Relaxed point defects in Te2O5 (P21)

Each is one defect in a periodic cell, named by the atoms that it adds and removes. Nearby atoms may have rearranged, and its site needn't be the most stable one. Unless it was free, the lattice is the bulk crystal's, which may come from another functional.

O in place of one Te atom (O51Te19, charge -4, atomic moments summing to 1.7 μB), loosely relaxed in r2SCAN+rVV10:
70
Lattice="3.3408 4.6924 7.6374 7.435 0 -7.6452 -5.3879 9.3848 0.0039" pbc="T T T"
O 3.444 5.526 -5.886
Te 2.017 4.642 -4.664
O 6.969 2.768 -4.411
O 1.907 9.642 -4.231
O -0.236 8.429 -4.058
O 1.707 6.277 -3.854
O 5.63 4.595 -3.457
O 2.84 9.293 -3.51
Te 5.492 2.693 -3.208
Te 5.294 7.233 -3.099
Te -0.15 6.964 -3.023
O 6.739 2.653 -1.753
O 4.015 3.306 -1.801
O 1.357 2.828 -1.659
O 6.6 7.458 -1.691
O -1.447 7.882 -1.708
O 3.984 7.923 -1.668
O 1.197 7.471 -1.638
O 4.06 12.753 -1.607
O 7.958 5.365 -0.902
O -2.63 10.067 -0.869
O -0.053 5.402 -0.772
O 2.646 5.391 -0.796
O 5.297 5.416 -0.805
O 0 10.037 -0.832
O 5.397 10.03 -0.764
O 2.702 10.051 -0.74
Te 3.978 4.17 -0.163
Te -1.347 4.129 -0.097
Te -1.38 8.842 -0.129
Te 4.023 8.845 -0.077
Te 1.378 1.78 -0.008
Te 1.319 6.534 0.022
Te 6.714 6.479 -0.044
Te 1.326 11.186 -0.012
Te 9.429 4.262 0.085
Te 6.731 11.175 0.141
O 0.013 3.035 0.631
O 5.352 3.043 0.636
O 8.088 7.645 0.646
O 2.602 12.382 0.646
O 2.694 3.034 0.663
O -2.672 7.686 0.741
O 2.671 7.723 0.712
O 5.396 7.709 0.746
O -0.015 7.763 0.74
O 5.397 12.308 0.791
O 4.079 5.08 1.539
O -1.346 9.806 1.534
O -4.109 10.214 1.501
O -1.317 5 1.611
O 6.777 5.604 1.63
O 4.096 9.776 1.584
O 1.329 5.653 1.656
O 1.302 10.329 1.659
Te 5.407 4.664 2.865
Te -0.063 9.508 2.932
Te -0.077 4.849 3.079
O -0.56 6.727 3.448
O -0.377 11.206 3.639
O 5.119 6.304 3.714
O 3.637 8.595 3.8
O 3.663 4.084 3.939
O -1.764 8.997 4.003
Te 3.348 6.96 4.738
Te -2.118 11.84 4.787
O 1.968 8.018 5.839
O -0.734 12.088 6.078
O 3.384 5.506 6.613
O 0.625 10.025 6.942

O in place of one Te atom (O51Te19, charge -6), loosely relaxed in r2SCAN+rVV10:
70
Lattice="3.3408 4.6924 7.6374 7.435 0 -7.6452 -5.3879 9.3848 0.0039" pbc="T T T"
O 6.272 0.484 -6.106
O 3.367 5.793 -5.909
O 3.686 9.877 -5.177
Te 1.901 9.095 -4.667
O 5.645 3.677 -4.087
O -0.017 8.412 -4.004
O 1.573 6.16 -3.815
O 1.603 10.659 -3.682
Te 5.311 2.24 -2.941
Te -0.194 6.905 -2.905
Te 5.521 6.94 -2.931
O 9.37 3.365 -1.863
O 4.099 3.574 -1.921
O 4.034 8.128 -1.857
O -1.406 8.047 -1.792
O 6.672 2.828 -1.723
O 1.21 7.487 -1.701
O 6.772 7.75 -1.675
O 1.536 3.085 -1.646
O 5.533 5.684 -1.156
O 0.235 10.028 -0.872
O 3.025 1.044 -0.794
O 2.596 5.381 -0.772
O -0.077 5.542 -0.777
O 8.212 5.602 -0.829
O 5.445 10.125 -0.771
O 2.804 10.256 -0.781
Te 9.54 4.353 -0.255
Te 3.246 3.508 -0.246
Te 4.046 8.945 -0.193
Te -1.345 9.044 -0.187
Te 6.752 6.621 -0.092
Te -1.383 4.265 -0.017
Te 1.354 6.575 0.012
Te 1.389 11.349 0.015
Te 6.769 11.305 0.073
O 5.284 2.983 0.543
O 2.656 7.834 0.583
O -2.696 7.907 0.645
O 2.684 12.651 0.555
O -0.01 7.837 0.667
O 5.333 7.78 0.67
O 8.001 7.847 0.715
O 5.33 12.471 0.689
O -0.04 3.383 0.935
O 3.975 4.979 1.384
O 6.711 5.684 1.515
O 4.064 9.81 1.525
O -1.169 9.907 1.527
O -1.377 5.346 1.619
O 1.308 5.801 1.722
O 1.475 10.473 1.669
O 1.668 1.762 1.801
O 2.28 2.753 2.653
Te 5.284 4.657 2.652
Te -0.009 4.561 2.755
Te 5.209 9.231 2.946
Te 0.076 9.398 2.875
O 5.156 6.277 3.645
O 3.595 8.482 3.734
O -1.535 8.576 3.714
O -0.21 11.023 3.753
O -0.289 6.111 3.933
O 3.804 4.068 4.006
Te -2.092 11.749 4.599
Te 3.582 6.905 5.034
O 2.09 8.075 5.977
O -0.769 12.187 6.058
O 3.453 5.469 6.805
O 0.672 10.172 6.895

O in place of one Te atom (O51Te19, charge -8), loosely relaxed in r2SCAN+rVV10:
70
Lattice="3.3408 4.6924 7.6374 7.435 0 -7.6452 -5.3879 9.3848 0.0039" pbc="T T T"
O 3.605 5.346 -5.171
Te 2.074 4.488 -4.656
O 5.821 3.649 -3.998
O 8.193 2.462 -3.926
O 0.248 8.539 -3.938
O 1.904 10.722 -3.812
O 1.62 6.047 -3.621
Te 5.576 2.001 -3.094
Te -0.025 7.008 -3.03
Te 5.4 6.92 -2.781
O 3.96 3.192 -1.916
O 1.123 2.793 -1.664
O 3.999 7.942 -1.667
O -1.414 8.057 -1.749
O 6.654 2.709 -1.645
O 1.225 7.534 -1.588
O 3.985 12.551 -1.621
O 6.668 7.458 -1.49
O 8.196 5.337 -1.184
O 5.378 5.285 -1.107
O 5.356 10.03 -0.891
O -2.574 10.215 -0.855
O 0.102 5.384 -0.773
O 2.753 5.499 -0.823
O 0.091 10.028 -0.782
O 2.759 10.129 -0.688
Te 4.08 4.178 -0.34
Te -1.332 4.294 -0.061
Te 9.421 4.291 -0.102
Te -1.368 8.917 -0.118
Te 1.379 1.859 0.006
Te 1.408 6.578 0.045
Te 4.119 8.883 -0.038
Te 1.389 11.228 0.066
Te 7.123 6.358 0.181
Te 6.702 11.27 0.177
O 2.671 3.2 0.545
O 5.328 2.986 0.624
O -0.006 3.112 0.734
O -0.032 7.742 0.732
O -2.7 7.906 0.723
O 2.657 7.857 0.709
O 8.057 7.961 0.73
O 2.543 12.601 0.66
O 5.237 12.613 0.839
O 5.363 7.827 0.883
O 8.993 5.561 1.17
O 4.311 5.141 1.359
O -3.973 10.353 1.544
O -1.18 5.204 1.613
O -1.215 9.877 1.563
O 4.211 9.945 1.589
O 1.469 5.751 1.694
O 1.399 10.404 1.734
O 6.796 5.832 2.598
Te 5.377 4.694 2.939
Te 0.074 4.53 2.966
Te -0.008 9.317 2.957
O 3.137 8.423 3.706
O 3.361 3.763 3.76
O 4.639 6.157 3.843
O -1.662 8.533 3.846
O -0.343 6.122 3.928
O -0.254 10.89 3.876
Te 3.007 6.908 4.732
Te -2.251 11.623 4.781
O 1.863 8.011 6.006
O -0.854 12.146 6.09
O 3.411 5.373 6.744
O 0.81 10.242 6.888

O in place of one Te atom (O51Te19, charge +3, atomic moments summing to 0.8 μB), loosely relaxed in r2SCAN+rVV10:
70
Lattice="3.3408 4.6924 7.6374 7.435 0 -7.6452 -5.3879 9.3848 0.0039" pbc="T T T"
O 6.294 0.648 -6.281
O 3.304 5.767 -5.899
Te 1.804 9.231 -4.828
Te 2.057 4.627 -4.699
O 3.478 8.683 -4.577
O 0.268 8.462 -4.018
O 5.969 3.907 -3.936
O 1.696 6.229 -3.781
O 1.768 10.798 -3.817
Te 5.499 2.304 -2.974
Te -0.005 6.865 -2.906
Te 5.382 7.224 -2.833
O 4.106 3.459 -1.918
O -1.34 8.101 -1.875
O 3.93 12.648 -1.867
O 6.741 2.841 -1.656
O 4.008 8.038 -1.691
O 1.269 7.483 -1.624
O 6.702 7.599 -1.486
O 1.573 2.864 -1.351
O 2.837 0.796 -1.078
O 2.627 5.358 -0.753
O 8.059 5.528 -0.77
O 5.388 5.559 -0.807
O 0.08 10.181 -0.849
O -0.043 5.472 -0.733
O 2.709 10.106 -0.718
O 5.331 10.166 -0.703
Te 9.419 4.289 -0.325
O 1.985 2.039 -0.231
Te 4.115 4.273 -0.239
Te -1.319 8.937 -0.19
Te -1.458 4.324 0.047
Te 4.015 8.921 -0.028
Te 1.428 11.309 0.039
Te 1.365 6.57 0.064
Te 6.714 11.306 0.073
Te 6.758 6.604 0.158
O 2.737 2.823 0.573
O -2.722 7.872 0.587
O 2.735 12.569 0.631
O 5.395 3.129 0.652
O 2.69 7.727 0.732
O 0.019 7.824 0.71
O 5.36 12.622 0.7
O 5.356 7.804 0.832
O 8.049 7.842 0.872
O -0.1 3.537 1.3
O 3.974 5.029 1.511
O -1.544 5.597 1.545
O -1.316 9.866 1.488
O 3.99 9.747 1.712
O 1.39 10.506 1.71
O 1.344 5.729 1.797
O 6.672 5.685 1.772
Te -0.213 4.932 2.664
Te 0.028 9.497 2.846
Te 5.223 4.572 2.921
O -0.338 11.144 3.658
O 3.51 3.91 3.764
O 4.898 6.185 3.884
O -0.087 6.207 3.974
O -1.552 8.814 3.986
O 3.82 8.567 4.234
Te -2.105 11.639 4.668
Te 3.426 6.89 5.086
O -0.831 12.161 6.009
O 2.102 7.915 6.195
O 3.332 5.447 6.518
O 0.581 10.118 6.86

O in place of one Te atom (O51Te19, charge -1, atomic moments summing to 0.8 μB), loosely relaxed in r2SCAN+rVV10:
70
Lattice="3.3408 4.6924 7.6374 7.435 0 -7.6452 -5.3879 9.3848 0.0039" pbc="T T T"
O 3.43 5.6 -5.927
O 6.099 0.379 -5.837
Te 2.068 4.679 -4.71
O 1.254 9.143 -4.737
O 7.267 2.787 -4.187
O 1.739 6.337 -3.882
O 0.108 8.768 -3.827
O 5.577 4.488 -3.603
Te 5.588 2.66 -3.064
Te 0.025 6.978 -2.968
Te 5.375 7.147 -2.953
O 4.091 3.29 -1.786
O -1.334 8.007 -1.826
O 4.007 7.971 -1.703
O 4.042 12.697 -1.687
O 6.784 2.794 -1.582
O 6.693 7.431 -1.571
O 1.296 7.466 -1.625
O 1.316 2.694 -1.503
O -0.014 5.422 -0.833
O 2.696 5.374 -0.778
O 5.393 5.403 -0.773
O -2.694 10.037 -0.76
O 0.015 10.096 -0.798
O 5.391 10.055 -0.769
O 2.696 10.059 -0.726
O 8.095 5.346 -0.639
Te -1.351 4.142 -0.127
Te 4.037 4.161 -0.123
Te -1.352 8.855 -0.146
Te 4.025 8.856 -0.073
Te 1.361 6.5 0.049
Te 4.064 13.492 0.001
Te 6.753 6.499 0.102
Te 1.356 11.192 0.072
Te 6.761 11.183 0.067
Te 1.386 1.768 0.216
O 2.761 3.04 0.7
O 0.03 3.139 0.737
O 5.415 3.067 0.734
O -2.638 7.665 0.669
O 0.013 7.732 0.712
O 2.691 7.7 0.724
O 8.105 7.705 0.723
O 5.389 7.741 0.786
O 2.701 12.358 0.778
O 5.409 12.354 0.766
O -1.346 5.133 1.527
O 4.111 5.12 1.55
O -1.292 9.76 1.543
O 4.083 9.781 1.601
O 1.356 5.594 1.705
O 1.36 10.325 1.723
O 6.75 5.663 1.765
O -3.977 10.373 1.819
Te 5.371 4.663 2.922
Te -0.125 4.802 2.941
Te -0.029 9.426 2.938
O -0.346 6.568 3.63
O -0.362 11.118 3.673
O 5.111 6.31 3.781
O 3.63 4.028 3.886
O 3.723 8.633 3.906
O -1.711 8.85 3.989
Te -2.09 11.746 4.692
Te 3.408 6.982 4.753
O 1.977 7.985 5.854
O -0.751 12.105 6.032
O 0.634 10.024 6.867
O 3.298 5.408 6.986

O in place of one Te atom (O51Te19, charge -3, atomic moments summing to 0.9 μB), loosely relaxed in r2SCAN+rVV10:
70
Lattice="3.3408 4.6924 7.6374 7.435 0 -7.6452 -5.3879 9.3848 0.0039" pbc="T T T"
O 6.095 0.552 -6.005
O 3.431 5.611 -5.86
O 1.385 9.523 -4.956
Te 2.03 4.677 -4.661
O 7.074 2.742 -4.296
O -0.332 8.419 -3.951
O 1.666 6.289 -3.837
O 5.697 4.571 -3.43
Te 5.558 2.67 -3.163
Te 5.383 7.181 -3.047
Te -0.177 6.937 -2.945
O 4.058 3.307 -1.763
O 4.045 12.691 -1.755
O 6.752 2.703 -1.658
O 4.021 8.012 -1.72
O 6.681 7.414 -1.623
O 1.2 7.465 -1.604
O -1.455 7.854 -1.613
O 1.342 2.711 -1.538
O 2.73 5.433 -0.78
O 5.413 5.383 -0.762
O 0.03 10.03 -0.778
O -2.623 10.066 -0.754
O 0.019 5.354 -0.731
O 8.121 5.393 -0.723
O 5.441 10.047 -0.739
O 2.741 10.101 -0.729
Te 9.464 4.12 -0.082
Te 4.025 4.178 -0.131
Te -1.349 8.842 -0.062
Te 4.041 8.862 -0.08
Te -1.306 4.125 -0.04
Te 1.348 11.187 0.036
Te 1.362 6.529 0.05
Te 6.754 6.499 0.056
Te 6.771 11.195 0.135
Te 1.415 1.76 0.171
O 0.027 3.013 0.729
O 5.391 3.039 0.712
O 2.722 3.083 0.704
O 8.073 7.717 0.721
O 2.686 7.759 0.708
O 2.664 12.42 0.682
O -2.696 7.725 0.802
O 0.002 7.734 0.793
O 5.391 7.72 0.76
O 5.361 12.34 0.764
O 4.13 5.106 1.558
O -1.259 9.798 1.601
O 4.103 9.783 1.595
O -1.269 5.006 1.66
O 1.394 5.656 1.685
O 6.772 5.661 1.728
O -3.91 10.312 1.748
O 1.387 10.345 1.706
Te 5.433 4.648 2.898
Te 0.037 9.428 2.955
Te 0.004 4.811 3.107
O -0.463 6.695 3.52
O -0.256 11.123 3.727
O 5.113 6.266 3.795
O 3.66 8.556 3.848
O 3.687 3.981 3.881
O -1.653 8.941 4.035
Te -2.013 11.713 4.705
Te 3.39 6.947 4.781
O 1.996 7.988 5.913
O -0.738 12.107 6.087
O 3.386 5.363 6.865
O 0.684 10.052 6.983

O in place of one Te atom (O51Te19, charge -5, atomic moments summing to 0.9 μB), loosely relaxed in r2SCAN+rVV10:
70
Lattice="3.3408 4.6924 7.6374 7.435 0 -7.6452 -5.3879 9.3848 0.0039" pbc="T T T"
O 6.243 0.475 -6.08
O 3.374 5.8 -5.858
Te 1.794 9.014 -4.64
O 5.699 3.668 -4.104
O -0.017 8.386 -3.994
O 1.547 6.159 -3.802
O 1.642 10.604 -3.672
Te 5.346 2.248 -2.942
Te -0.209 6.864 -2.857
Te 5.51 6.952 -2.916
O 4.109 3.59 -1.978
O 4.045 8.161 -1.86
O 9.406 3.33 -1.824
O -1.404 8.059 -1.792
O 6.696 2.829 -1.722
O 1.204 7.501 -1.702
O 6.778 7.76 -1.677
O 1.542 3.095 -1.649
O 5.522 5.7 -1.149
O 0.234 10.043 -0.873
O 3.013 1.046 -0.766
O 2.598 5.407 -0.806
O -0.074 5.56 -0.78
O 8.204 5.593 -0.83
O 5.458 10.163 -0.76
O 2.806 10.265 -0.768
Te 3.241 3.543 -0.312
Te 9.53 4.356 -0.236
Te 4.053 8.96 -0.188
Te -1.331 9.056 -0.181
Te 6.753 6.632 -0.094
Te -1.376 4.264 -0.008
Te 1.365 6.593 0.014
Te 1.39 11.356 0.031
Te 6.787 11.308 0.128
O 5.294 3.01 0.528
O 2.669 7.844 0.582
O 2.693 12.652 0.574
O 5.348 7.809 0.671
O 8.012 7.845 0.719
O -2.682 7.914 0.66
O -0.002 7.853 0.671
O 5.342 12.479 0.713
O -0.024 3.395 0.939
O 3.958 4.995 1.38
O 6.701 5.702 1.522
O 4.072 9.823 1.53
O -1.163 9.921 1.538
O -1.369 5.359 1.617
O 1.612 1.653 1.681
O 1.319 5.818 1.717
O 1.468 10.484 1.689
O 2.176 2.653 2.402
O -3.746 9.849 2.367
Te 5.278 4.658 2.624
Te -0.004 4.593 2.759
Te 0.07 9.388 2.887
Te 5.205 9.23 2.955
O 5.134 6.254 3.665
O 3.587 8.477 3.736
O -1.555 8.581 3.708
O -0.198 10.999 3.809
O 3.736 3.991 3.922
O -0.293 6.124 3.931
Te -2.014 11.73 4.715
Te 3.584 6.909 5.025
O 2.095 8.093 5.98
O -0.738 12.209 6.088
O 3.446 5.462 6.821
O 0.672 10.185 6.921
